Relaxed structures: Pm-3m LaB6(111) on P-3m1 La2O3(0001)

4 cells of LaB6(111) on 9 of La2O3(0001), with [01-1] along [11-20]; the film is strained by +0.4% and +0.4% in the plane and −0.3% along its normal. The learned potential PET-MAD placed the film on the substrate, for up to three pairs of terminations. DFT then relaxed up to 6 Å on each side of the interface, with the rest of the substrate held and the rest of the film rigid, and the same atoms of each slab alone.

The interface (120 B, 74 La and 81 O atoms), relaxed in r2SCAN+rVV10:
275
Lattice="11.7723 0 0 -5.8861 10.1951 0 0 0 43.2" pbc="T T F"
O -0.001 2.262 7.181
O 3.923 2.262 7.181
O 7.847 2.262 7.181
O -1.963 5.66 7.181
O 1.961 5.66 7.181
O 5.885 5.66 7.181
O -3.925 9.059 7.181
O -0.001 9.059 7.181
O 3.923 9.059 7.181
La 1.959 1.127 7.809
La 5.883 1.127 7.809
La 9.807 1.127 7.809
La -0.003 4.525 7.809
La 3.921 4.525 7.809
La 7.845 4.525 7.809
La -1.965 7.924 7.809
La 1.959 7.924 7.809
La 5.883 7.924 7.809
O 0.003 0.007 9.344
O 3.927 0.007 9.344
O 7.851 0.007 9.344
O -1.959 3.405 9.344
O 1.965 3.405 9.344
O 5.889 3.405 9.344
O -3.921 6.803 9.344
O 0.003 6.803 9.344
O 3.927 6.803 9.344
La -0.003 2.263 10.838
La 3.921 2.263 10.838
La 7.846 2.263 10.838
La -1.965 5.662 10.838
La 1.959 5.662 10.838
La 5.883 5.662 10.838
La -3.927 9.06 10.838
La -0.003 9.06 10.838
La 3.921 9.06 10.838
O 1.964 1.134 11.511
O 5.888 1.134 11.511
O 9.812 1.134 11.511
O 0.002 4.532 11.511
O 3.926 4.532 11.511
O 7.85 4.532 11.511
O -1.96 7.931 11.511
O 1.964 7.931 11.511
O 5.888 7.931 11.511
O 0 2.266 13.277
O 3.924 2.266 13.277
O 7.848 2.266 13.277
O -1.962 5.664 13.277
O 1.962 5.664 13.277
O 5.886 5.664 13.277
O -3.924 9.062 13.277
O 0 9.062 13.277
O 3.924 9.062 13.277
La 1.962 1.133 13.935
La 5.886 1.133 13.935
La 9.81 1.133 13.935
La 0 4.531 13.935
La 3.924 4.531 13.935
La 7.848 4.531 13.935
La -1.962 7.929 13.935
La 1.962 7.929 13.935
La 5.886 7.929 13.935
O 0 0 15.426
O 3.924 0 15.426
O 7.848 0 15.426
O -1.962 3.398 15.426
O 1.962 3.398 15.426
O 5.886 3.398 15.426
O -3.924 6.797 15.426
O 0 6.797 15.426
O 3.924 6.797 15.426
La 0 2.266 16.917
La 3.924 2.266 16.917
La 7.848 2.266 16.917
La -1.962 5.664 16.917
La 1.962 5.664 16.917
La 5.886 5.664 16.917
La -3.924 9.062 16.917
La 0 9.062 16.917
La 3.924 9.062 16.917
O 1.962 1.133 17.575
O 5.886 1.133 17.575
O 9.81 1.133 17.575
O 0 4.531 17.575
O 3.924 4.531 17.575
O 7.848 4.531 17.575
O -1.962 7.929 17.575
O 1.962 7.929 17.575
O 5.886 7.929 17.575
O 3.924 9.063 19.269
O 0.002 2.216 19.368
O 7.847 2.216 19.367
O -1.964 5.664 19.353
O 2.006 5.688 19.368
O 5.842 5.686 19.368
O -3.965 9.089 19.368
O 0.042 9.088 19.366
O 3.924 2.265 19.643
La 9.81 1.083 20.036
La 0.015 4.523 19.982
La 7.832 4.521 19.982
La -1.961 7.948 19.983
La 2.006 7.955 20.036
La 5.843 7.955 20.036
La 1.91 1.102 20.091
La 5.939 1.102 20.09
La 3.924 4.591 20.09
O -1.963 3.432 21.549
O 1.667 3.571 21.491
O 6.18 3.562 21.491
O -0.03 6.781 21.549
O -1.957 9.855 21.491
O -3.9 6.781 21.551
O 3.926 7.104 21.6
O 2.225 10.044 21.599
O 5.623 10.04 21.6
La 3.929 2.266 22.763
La -1.961 5.663 22.814
O 1.967 1.134 22.864
O 5.885 1.133 22.885
O 3.927 4.529 22.869
La 0.026 2.326 23.038
La 7.827 2.326 23.04
La 1.923 5.613 23.037
La 5.928 5.617 23.038
La -3.862 9.053 23.039
La -0.065 9.05 23.04
La 3.924 9.062 23.109
O -0.153 4.62 23.819
O 8.003 4.622 23.821
O -1.965 7.75 23.821
O 9.813 1.412 23.884
O 1.721 7.789 23.885
O 6.126 7.791 23.891
B 0.119 4.463 25.301
B 7.733 4.462 25.304
B -1.962 8.063 25.304
B 1.028 3.009 25.742
B 6.819 3.012 25.744
B 1.833 4.4 25.742
B 6.017 4.404 25.744
B -2.766 9.581 25.744
B -1.16 9.577 25.745
B 3.917 8.14 26.03
B 3.122 9.526 26.021
B 4.72 9.527 26.03
La 9.819 2.102 26.206
La 1.126 7.438 26.206
La 6.734 7.439 26.207
La 3.917 2.269 26.4
B -2.853 5.145 26.406
B -1.067 5.148 26.405
B -1.961 6.695 26.405
B 0.146 0.081 26.622
B 1.888 0.069 26.604
B 5.956 0.067 26.608
B 7.698 0.088 26.612
B 1.004 1.605 26.611
B 6.841 1.605 26.607
B 3.037 5.122 26.611
B 4.809 5.128 26.605
B 3.924 6.629 26.622
B -1.956 4.635 27.888
B -2.85 6.173 27.887
B -1.071 6.178 27.887
B 0.123 1.09 28.065
B 1.874 1.081 28.084
B 5.977 1.077 28.082
B 7.725 1.097 28.061
B 3.929 4.633 28.084
B 3.038 6.139 28.065
B 4.813 6.14 28.067
B -4.867 9.753 28.067
B 0.956 9.754 28.062
La 1.014 3.946 28.534
La 6.842 3.956 28.535
La -1.967 9.089 28.535
La 3.945 9.051 28.702
B 3.042 1.755 29.049
B 8.929 1.766 29.012
B 10.693 1.762 29.011
B 3.933 3.284 29.049
B 9.819 3.305 28.97
B 0.081 6.843 28.97
B 1.854 6.844 29.011
B 5.997 6.846 29.013
B 7.771 6.836 28.97
B 0.981 8.377 29.012
B 6.888 8.375 29.013
B 4.81 1.749 29.052
B -1.069 2.789 30.437
B 8.94 2.805 30.432
B 0.958 6.328 30.437
B 6.889 6.326 30.437
B -3.988 7.848 30.436
B 0.087 7.862 30.432
B 3.923 1.242 30.481
B 9.807 1.258 30.452
B 3.056 2.776 30.481
B 4.818 2.764 30.481
B 1.861 7.855 30.452
B 6.012 7.866 30.452
La 0.989 0.561 30.94
La 6.876 0.561 30.94
La -1.954 5.659 30.94
La 3.933 5.659 30.94
B 0.13 3.439 31.407
B 6.016 3.439 31.407
B 1.869 3.477 31.404
B 7.755 3.477 31.404
B 0.971 4.963 31.406
B 6.857 4.963 31.406
B -2.813 8.537 31.407
B 3.073 8.537 31.407
B -1.074 8.575 31.404
B 4.812 8.575 31.404
B -1.972 10.061 31.406
B 3.914 10.061 31.406
B 0.992 2.944 32.859
B 6.878 2.944 32.859
B 0.107 4.464 32.859
B 1.867 4.47 32.861
B 5.993 4.464 32.859
B 7.753 4.47 32.861
B -1.951 8.041 32.859
B 3.935 8.041 32.859
B -2.836 9.561 32.859
B -1.076 9.568 32.861
B 3.05 9.561 32.859
B 4.81 9.568 32.861
La 3.939 2.259 33.277
La 9.825 2.259 33.277
La 0.996 7.356 33.277
La 6.882 7.356 33.277
B 0.117 0.062 33.83
B 1.858 0.057 33.827
B 6.004 0.062 33.83
B 7.744 0.057 33.827
B 0.993 1.565 33.829
B 6.879 1.565 33.829
B -2.826 5.159 33.83
B -1.085 5.155 33.827
B 3.061 5.159 33.83
B 4.801 5.155 33.827
B -1.95 6.663 33.829
B 3.936 6.663 33.829
B 0.13 1.06 35.315
B 1.855 1.06 35.31
B 6.017 1.06 35.315
B 7.742 1.06 35.31
B -1.954 4.663 35.311
B 3.932 4.663 35.311
B -2.813 6.158 35.315
B -1.088 6.158 35.31
B 3.074 6.158 35.315
B 4.798 6.158 35.31
B -4.897 9.761 35.311
B 0.989 9.761 35.311
La 0.989 3.951 35.628
La 6.875 3.951 35.628
La -1.955 9.048 35.628
La 3.932 9.048 35.628
B 3.129 1.793 36.031
B 4.743 1.798 36.034
B 9.015 1.793 36.031
B 10.629 1.798 36.034
B 3.935 3.195 36.036
B 9.821 3.195 36.036
B 0.186 6.891 36.031
B 1.8 6.896 36.034
B 6.072 6.891 36.031
B 7.686 6.896 36.034
B 0.992 8.292 36.036
B 6.878 8.292 36.036

The strained slab of Pm-3m LaB6(111) alone (120 B and 20 La atoms), relaxed in r2SCAN+rVV10:
140
Lattice="11.7723 0 0 -5.8861 10.1951 0 0 0 24" pbc="T T F"
B 0.967 3.036 6.889
B 6.853 3.036 6.889
B 0.161 4.438 6.882
B 1.779 4.437 6.89
B 6.047 4.438 6.882
B 7.665 4.437 6.89
B -1.977 8.133 6.889
B 3.91 8.133 6.889
B -2.782 9.536 6.882
B -1.164 9.535 6.89
B 3.104 9.536 6.882
B 4.722 9.535 6.89
La 3.923 2.265 7.325
La 9.809 2.264 7.325
La 0.98 7.362 7.325
La 6.866 7.362 7.325
B 1.842 0.069 7.644
B 7.729 0.069 7.644
B -1.101 5.166 7.644
B 4.786 5.166 7.644
B 0.097 0.063 7.654
B 5.984 0.063 7.654
B 0.971 1.581 7.653
B 6.857 1.581 7.653
B -2.846 5.161 7.654
B 3.04 5.161 7.654
B -1.973 6.679 7.653
B 3.914 6.678 7.653
B 0.091 1.076 9.108
B 1.857 1.08 9.107
B 5.977 1.076 9.108
B 7.743 1.08 9.106
B -1.964 4.647 9.107
B 3.922 4.647 9.107
B -2.852 6.173 9.108
B -1.087 6.177 9.106
B 3.034 6.173 9.108
B 4.8 6.177 9.106
B -4.907 9.745 9.107
B 0.979 9.745 9.107
La 0.979 3.965 9.683
La 6.865 3.965 9.683
La -1.964 9.062 9.683
La 3.922 9.062 9.683
B 3.032 1.757 10.085
B 4.803 1.753 10.085
B 8.918 1.757 10.085
B 10.689 1.753 10.085
B 3.926 3.29 10.085
B 9.812 3.29 10.085
B 0.089 6.854 10.085
B 1.859 6.85 10.085
B 5.976 6.854 10.085
B 7.746 6.85 10.085
B 0.983 8.388 10.085
B 6.869 8.388 10.085
B 3.914 1.243 11.525
B 9.8 1.243 11.525
B -1.074 2.77 11.525
B 3.044 2.782 11.523
B 4.812 2.77 11.525
B 8.93 2.782 11.523
B 0.971 6.34 11.525
B 6.857 6.34 11.525
B -4.017 7.867 11.525
B 0.101 7.88 11.523
B 1.869 7.867 11.525
B 5.987 7.88 11.523
La 0.981 0.565 12.014
La 6.867 0.565 12.014
La -1.962 5.662 12.014
La 3.924 5.662 12.014
B 0.122 3.443 12.481
B 6.008 3.443 12.481
B 1.861 3.481 12.477
B 7.747 3.481 12.477
B 0.963 4.967 12.48
B 6.849 4.967 12.48
B -2.821 8.541 12.481
B 3.065 8.541 12.481
B -1.082 8.578 12.477
B 4.804 8.578 12.477
B -1.98 10.064 12.48
B 3.906 10.064 12.48
B 0.984 2.947 13.933
B 6.87 2.947 13.933
B 0.099 4.467 13.932
B 1.859 4.474 13.934
B 5.985 4.467 13.932
B 7.745 4.474 13.934
B -1.96 8.045 13.933
B 3.927 8.045 13.933
B -2.844 9.565 13.932
B -1.084 9.571 13.934
B 3.042 9.565 13.932
B 4.802 9.571 13.934
La 3.931 2.263 14.35
La 9.817 2.263 14.35
La 0.988 7.36 14.35
La 6.874 7.36 14.35
B 0.109 0.065 14.904
B 1.85 0.061 14.901
B 5.995 0.065 14.904
B 7.736 0.061 14.901
B 0.985 1.569 14.902
B 6.871 1.569 14.902
B -2.834 5.163 14.904
B -1.093 5.159 14.901
B 3.052 5.163 14.904
B 4.793 5.159 14.901
B -1.959 6.667 14.902
B 3.928 6.667 14.902
B 0.122 1.064 16.388
B 1.847 1.064 16.383
B 6.008 1.064 16.388
B 7.733 1.064 16.383
B -1.962 4.667 16.384
B 3.924 4.667 16.384
B -2.821 6.162 16.388
B -1.096 6.161 16.383
B 3.065 6.162 16.388
B 4.79 6.161 16.383
B -4.905 9.764 16.384
B 0.981 9.764 16.384
La 0.98 3.954 16.701
La 6.866 3.954 16.701
La -1.963 9.052 16.701
La 3.923 9.052 16.701
B 3.12 1.797 17.104
B 4.734 1.802 17.107
B 9.007 1.797 17.104
B 10.62 1.802 17.107
B 3.927 3.198 17.11
B 9.813 3.198 17.11
B 0.177 6.894 17.104
B 1.791 6.899 17.107
B 6.064 6.894 17.104
B 7.677 6.899 17.107
B 0.984 8.296 17.11
B 6.87 8.296 17.11
